Relaxed point defects in Ba3AlN3 (P63/m)

Each is one defect in a periodic cell, named by the atoms that it adds and removes. Nearby atoms may have rearranged, and its site needn't be the most stable one. Unless it was free, the lattice is the bulk crystal's, which may come from another functional.

One N vacancy (Al8Ba24N23, charge +3), relaxed in r2SCAN:
55
Lattice="8.1539 0 -5.6353 8.1539 0 5.6353 0 -14.1229 0" pbc="T T T"
Ba 9.961 -12.42 -4.227
N 7.312 -10.864 -4.223
Al 8.547 -9.636 -4.22
N 10.165 -9.011 -4.223
Ba 9.856 -6.347 -4.228
Ba 9.041 -2.536 -4.233
N 10.397 -11.911 -1.516
N 4.869 -10.092 -1.493
N 9.157 -6.275 -1.504
Al 8.104 -4.758 -1.45
Ba 2.671 -0.479 -1.455
N 5.138 -13.264 -1.42
N 13.294 -13.264 -1.394
Al 4.08 -11.762 -1.419
Al 12.234 -11.762 -1.402
Ba 7.229 -11.568 -1.39
Ba 2.364 -9.115 -1.445
Ba 10.519 -9.116 -1.376
N 6.273 -4.964 -1.426
Ba 3.124 -4.522 -1.442
Ba 11.279 -4.521 -1.376
N 8.88 -3.092 -1.405
Ba 6.39 -2.089 -1.391
Ba 10.824 -0.479 -1.371
N 2.24 -11.91 -1.334
N 13.02 -10.093 -1.303
Ba 6.767 -7.579 -1.241
Ba 5.508 -13.667 1.411
Ba 13.606 -13.698 1.411
Ba 9.908 -12.047 1.414
N 7.394 -11.061 1.411
Ba 4.996 -9.664 1.404
Ba 13.081 -9.525 1.407
Al 8.188 -9.403 1.41
N 10.02 -9.213 1.414
N 7.1 -7.901 1.404
Ba 9.564 -6.52 1.408
Ba 5.786 -4.928 1.409
Ba 13.923 -4.866 1.41
N 3.252 -3.998 1.403
N 11.404 -4.02 1.403
Ba 9.021 -2.533 1.402
Al 12.166 -2.353 1.41
Al 4.034 -2.331 1.41
N 5.868 -2.191 1.417
N 14.005 -2.24 1.418
N 2.977 -0.821 1.41
N 11.164 -0.826 1.409
Ba 6.769 -7.58 4.05
Ba 7.23 -11.565 4.221
N 6.273 -4.966 4.227
N 8.881 -3.096 4.221
Ba 6.391 -2.093 4.203
N 9.156 -6.28 4.32
Al 8.104 -4.761 4.26

One N vacancy (Al8Ba24N23, charge +1), relaxed in r2SCAN:
55
Lattice="8.1539 0 -5.6353 8.1539 0 5.6353 0 -14.1229 0" pbc="T T T"
Ba 9.896 -12.063 -4.227
N 7.363 -11.036 -4.227
Al 8.204 -9.416 -4.224
N 10.012 -9.202 -4.227
Ba 9.761 -6.522 -4.228
Ba 9.07 -2.538 -4.233
N 9.209 -6.238 -1.459
N 5.133 -13.274 -1.409
N 13.286 -13.274 -1.407
N 2.244 -11.918 -1.415
N 10.398 -11.92 -1.431
Al 4.079 -11.768 -1.417
Al 12.233 -11.769 -1.405
Ba 7.236 -11.583 -1.404
N 4.862 -10.101 -1.436
N 13.015 -10.102 -1.373
Ba 2.346 -9.137 -1.416
Ba 10.5 -9.137 -1.405
N 6.311 -4.929 -1.428
Al 8.141 -4.735 -1.442
Ba 3.14 -4.51 -1.413
Ba 11.297 -4.507 -1.399
N 8.905 -3.064 -1.414
Ba 6.401 -2.09 -1.407
Ba 2.663 -0.459 -1.41
Ba 10.816 -0.463 -1.415
Ba 6.79 -7.565 -1.291
Ba 5.473 -13.672 1.411
Ba 13.621 -13.673 1.411
Ba 9.884 -12.056 1.408
N 7.388 -11.038 1.408
Ba 5.019 -9.628 1.41
Ba 13.119 -9.649 1.408
Al 8.182 -9.383 1.41
N 10.013 -9.204 1.407
N 7.106 -7.871 1.411
Ba 9.592 -6.543 1.411
Ba 5.82 -4.971 1.411
Ba 13.932 -4.904 1.411
N 3.289 -4.036 1.406
N 11.422 -4.024 1.406
Ba 9.042 -2.54 1.402
Al 4.065 -2.365 1.411
Al 12.179 -2.348 1.41
N 5.899 -2.211 1.417
N 14.014 -2.216 1.417
N 3.015 -0.858 1.408
N 11.136 -0.843 1.408
Ba 6.789 -7.568 4.107
Ba 7.236 -11.583 4.232
N 6.309 -4.931 4.23
N 8.904 -3.068 4.234
Ba 6.398 -2.092 4.219
N 9.207 -6.242 4.275
Al 8.139 -4.739 4.253

One Ba vacancy (Al8Ba23N24, charge -2), relaxed in r2SCAN:
55
Lattice="8.1539 0 -5.6353 8.1539 0 5.6353 0 -14.1229 0" pbc="T T T"
N 7.198 -10.964 -4.227
Al 8.125 -9.385 -4.226
N 9.926 -9.041 -4.219
N 7.043 -7.846 -4.229
Ba 9.481 -6.536 -4.228
Ba 9.149 -2.542 -4.236
Ba 7.356 -11.601 -1.568
Al 4.165 -11.757 -1.467
Ba 10.469 -9.273 -1.476
Ba 10.824 -0.376 -1.527
N 5.226 -13.261 -1.418
N 13.379 -13.261 -1.415
Al 12.316 -11.757 -1.361
N 4.897 -10.077 -1.403
N 13.051 -10.077 -1.412
Ba 6.728 -7.561 -1.415
N 9.193 -6.196 -1.365
N 6.301 -4.867 -1.43
Al 8.132 -4.705 -1.413
Ba 3.133 -4.525 -1.414
Ba 11.289 -4.525 -1.402
N 8.913 -3.037 -1.439
Ba 6.411 -2.067 -1.423
Ba 2.316 -9.276 -1.349
Ba 2.672 -0.378 -1.302
N 10.505 -11.939 -1.184
Ba 5.464 -13.613 1.404
Ba 13.578 -13.638 1.406
Ba 9.817 -12.118 1.406
N 7.303 -11.112 1.407
Ba 4.946 -9.694 1.403
Ba 13.108 -9.554 1.401
Al 8.084 -9.448 1.41
N 9.913 -9.256 1.419
N 7.037 -7.926 1.407
Ba 9.536 -6.656 1.409
Ba 5.856 -5.05 1.406
Ba 13.984 -4.982 1.406
N 3.382 -4.078 1.4
N 11.465 -4.035 1.401
Ba 9.08 -2.552 1.398
Al 4.177 -2.42 1.405
Al 12.215 -2.354 1.407
N 6.004 -2.23 1.411
N 14.045 -2.18 1.413
N 3.107 -0.955 1.404
N 11.139 -0.865 1.407
N 10.507 -11.94 3.987
Ba 6.729 -7.56 4.224
N 9.192 -6.194 4.177
N 6.3 -4.866 4.225
Al 8.131 -4.703 4.218
Ba 6.409 -2.067 4.227
N 8.911 -3.036 4.251
Ba 7.352 -11.602 4.385

One Al vacancy (Al7Ba24N24, charge -3), relaxed in r2SCAN:
55
Lattice="8.1539 0 -5.6353 8.1539 0 5.6353 0 -14.1229 0" pbc="T T T"
N 7.341 -11.706 -4.227
Ba 9.878 -11.573 -4.227
N 6.674 -7.51 -4.225
Ba 9.265 -6.86 -4.229
Ba 9.062 -2.509 -4.233
N 13.251 -13.333 -1.47
Ba 2.561 -9.037 -1.474
N 8.857 -3.045 -1.46
Ba 10.766 -0.374 -1.48
N 2.318 -11.834 -1.426
Al 4.153 -11.761 -1.4
N 10.468 -11.833 -1.404
Al 12.303 -11.757 -1.421
Ba 7.33 -11.737 -1.415
N 5.027 -10.155 -1.432
N 13.181 -10.154 -1.385
Ba 10.712 -9.03 -1.351
Ba 6.662 -7.548 -1.423
N 9.154 -6.207 -1.389
N 6.253 -4.851 -1.355
Al 8.085 -4.718 -1.417
Ba 3.068 -4.537 -1.368
Ba 11.222 -4.537 -1.447
Ba 6.343 -2.091 -1.441
N 5.1 -13.336 -1.349
Ba 2.614 -0.376 -1.345
Ba 5.474 -13.662 1.41
Ba 13.598 -13.632 1.411
Ba 10.041 -11.958 1.409
N 7.527 -11.149 1.404
Ba 13.665 -9.776 1.407
Ba 5.075 -9.667 1.406
Al 8.21 -9.442 1.411
N 10.028 -9.215 1.418
N 2.46 -9.018 1.421
N 7.153 -7.939 1.41
Ba 9.536 -6.599 1.409
Ba 5.737 -5.046 1.408
Ba 13.901 -5 1.409
N 3.269 -3.992 1.403
N 11.318 -4.008 1.4
Ba 8.989 -2.578 1.399
Al 4.069 -2.35 1.41
Al 12.104 -2.339 1.409
N 5.898 -2.204 1.419
N 13.933 -2.169 1.419
N 3.023 -0.852 1.405
N 11.001 -0.855 1.407
Ba 7.326 -11.733 4.237
Ba 6.664 -7.549 4.234
N 9.156 -6.205 4.196
N 6.255 -4.852 4.158
Al 8.086 -4.717 4.223
N 8.856 -3.043 4.275
Ba 6.341 -2.093 4.252

One interstitial Ba atom (Al8Ba25N24, charge +2), relaxed in r2SCAN:
57
Lattice="8.1539 0 -5.6353 8.1539 0 5.6353 0 -14.1229 0" pbc="T T T"
N 7.348 -11.067 -4.256
Ba 9.874 -12.038 -4.218
Al 8.139 -9.413 -4.225
N 9.97 -9.254 -4.181
N 7.105 -7.891 -4.207
Ba 9.507 -6.616 -4.162
Ba 9.264 -2.502 -4.179
Ba 5.993 -2.246 -1.666
N 5.122 -13.252 -1.535
Ba 7.171 -11.469 -1.477
N 6.254 -4.894 -1.451
Ba 11.273 -0.472 -1.526
Ba 2.635 -0.449 -1.457
N 13.413 -13.154 -1.409
N 10.471 -12.042 -1.397
N 2.225 -11.929 -1.393
Al 4.052 -11.751 -1.449
Al 12.285 -11.702 -1.404
N 4.825 -10.082 -1.416
N 12.977 -10.011 -1.427
Ba 2.316 -9.118 -1.374
Ba 10.477 -9.149 -1.425
Ba 6.763 -7.5 -1.409
N 9.231 -6.009 -1.365
Al 8.069 -4.593 -1.407
Ba 11.325 -4.416 -1.394
N 8.636 -2.825 -1.391
Ba 3.207 -4.669 -1.251
Ba 8.353 -0.681 0.036
N 13.785 -2.03 1.197
Ba 5.416 -13.401 1.348
N 7.383 -11.103 1.333
Al 12.007 -2.368 1.335
N 6.1 -1.886 1.282
N 10.64 -1.11 1.312
N 3.112 -0.771 1.346
Ba 13.733 -13.535 1.362
Ba 9.96 -11.923 1.428
Ba 4.97 -9.556 1.379
Ba 13.146 -9.546 1.4
Al 8.127 -9.426 1.371
N 9.964 -9.268 1.401
N 7.092 -7.91 1.4
Ba 9.596 -6.692 1.415
Ba 5.873 -5.015 1.442
Ba 13.967 -4.988 1.355
Al 4.27 -2.203 1.361
N 11.5 -4.136 1.532
N 3.517 -3.876 1.495
Ba 9.08 -3.263 1.715
Ba 7.299 -11.498 4.196
Ba 6.728 -7.565 4.207
N 6.346 -4.864 4.183
Ba 6.533 -2.065 4.233
N 9.234 -6.268 4.269
Al 8.17 -4.781 4.378
N 8.974 -3.131 4.444

One interstitial Al atom (Al9Ba24N24, charge +3), loosely relaxed in r2SCAN:
57
Lattice="8.1539 0 -5.6353 8.1539 0 5.6353 0 -14.1229 0" pbc="T T T"
N 7.472 -11.092 -4.269
Ba 10.05 -11.933 -4.223
Al 8.202 -9.415 -4.215
N 10.032 -9.223 -4.175
N 7.139 -7.914 -4.17
Ba 9.493 -6.62 -4.084
Ba 9.583 -2.376 -4.042
Ba 5.767 -2.101 -2.011
N 5.115 -13.267 -1.716
N 8.379 -2.691 -1.589
N 13.529 -13.165 -1.51
Al 4.126 -11.724 -1.522
Al 12.454 -11.673 -1.467
Ba 7.29 -11.586 -1.501
N 6.127 -4.877 -1.533
Al 7.921 -4.498 -1.461
Ba 11.177 -0.371 -1.541
N 2.294 -11.888 -1.422
N 10.63 -11.903 -1.411
N 4.937 -10.086 -1.443
N 13.165 -9.994 -1.445
Ba 10.631 -9.152 -1.398
Ba 2.393 -9.09 -1.414
Ba 6.802 -7.51 -1.44
N 9.173 -5.823 -1.367
Ba 11.368 -4.36 -1.4
Ba 2.718 -0.332 -1.356
N 14.348 -4.912 -1.293
Ba 14.449 -2.065 -1.216
Ba 3.177 -4.678 -1.074
Al 8.231 -1.865 0.021
N 6.563 -2.01 0.912
N 13.038 -1.729 0.891
N 9.785 -1.382 0.873
Al 11.373 -2.297 1.229
Al 4.68 -2.187 1.239
N 3.589 -0.719 1.207
Ba 5.86 -13.435 1.27
Ba 13.937 -13.387 1.252
Ba 9.919 -12.059 1.32
N 7.474 -11.029 1.276
Ba 5.086 -9.557 1.344
Al 8.233 -9.369 1.349
Ba 13.187 -9.57 1.409
N 10.064 -9.204 1.392
N 7.17 -7.861 1.394
Ba 9.588 -6.596 1.426
Ba 5.961 -5.18 1.429
Ba 13.628 -5.048 1.453
N 3.81 -3.756 1.629
N 11.214 -3.975 1.934
Ba 8.75 -3.385 2.402
Ba 7.438 -11.46 4.151
Ba 6.729 -7.631 4.241
N 9.146 -6.228 4.378
Al 7.986 -4.866 4.75
N 8.714 -3.195 4.981

Al in place of one Ba atom (Al9Ba23N24, charge +1), relaxed in r2SCAN:
56
Lattice="8.1539 0 -5.6353 8.1539 0 5.6353 0 -14.1229 0" pbc="T T T"
N 7.049 -7.925 -4.267
Ba 9.668 -6.535 -4.27
Al 8.152 -9.322 -4.226
Ba 9.047 -2.572 -4.24
N 10.012 -9.303 -4.138
N 7.838 -11.132 -4.024
Al 9.671 -11.087 -3.604
N 10.492 -11.721 -2.131
Al 12.272 -11.665 -1.587
Ba 10.691 -0.339 -1.646
Ba 3.13 -4.523 -1.452
N 5.077 -13.322 -1.364
N 13.183 -13.23 -1.4
Al 4.026 -11.821 -1.413
N 4.853 -10.171 -1.378
Ba 2.322 -9.226 -1.395
Ba 6.781 -7.54 -1.413
N 9.242 -6.223 -1.445
N 6.337 -4.917 -1.445
Al 8.165 -4.721 -1.445
Ba 11.299 -4.467 -1.397
N 8.911 -3.044 -1.449
Ba 6.375 -2.118 -1.423
Ba 7.164 -11.654 -1.319
N 13.068 -10.054 -1.284
Ba 10.609 -8.882 -1.336
Ba 2.569 -0.456 -1.292
Ba 5.359 -13.737 1.424
Ba 13.557 -13.708 1.407
Ba 9.99 -12.112 1.406
Ba 5.08 -9.682 1.419
Ba 13.108 -9.629 1.446
Al 8.25 -9.466 1.418
N 10.092 -9.271 1.36
N 7.164 -7.984 1.388
Ba 5.847 -5.051 1.393
Ba 13.922 -4.964 1.401
N 3.31 -4.184 1.373
N 11.394 -4.012 1.396
Al 4.081 -2.513 1.403
Ba 9.029 -2.516 1.371
N 5.904 -2.295 1.4
Al 12.15 -2.338 1.384
N 13.987 -2.183 1.398
N 3.021 -1.037 1.443
N 11.105 -0.814 1.371
N 7.49 -11.149 1.479
Ba 9.556 -6.571 1.454
N 10.353 -11.92 4.009
Ba 6.75 -7.546 4.203
N 9.193 -6.222 4.235
N 6.304 -4.883 4.228
Al 8.136 -4.713 4.227
N 8.906 -3.046 4.228
Ba 6.376 -2.116 4.199
Ba 7.35 -11.658 4.332
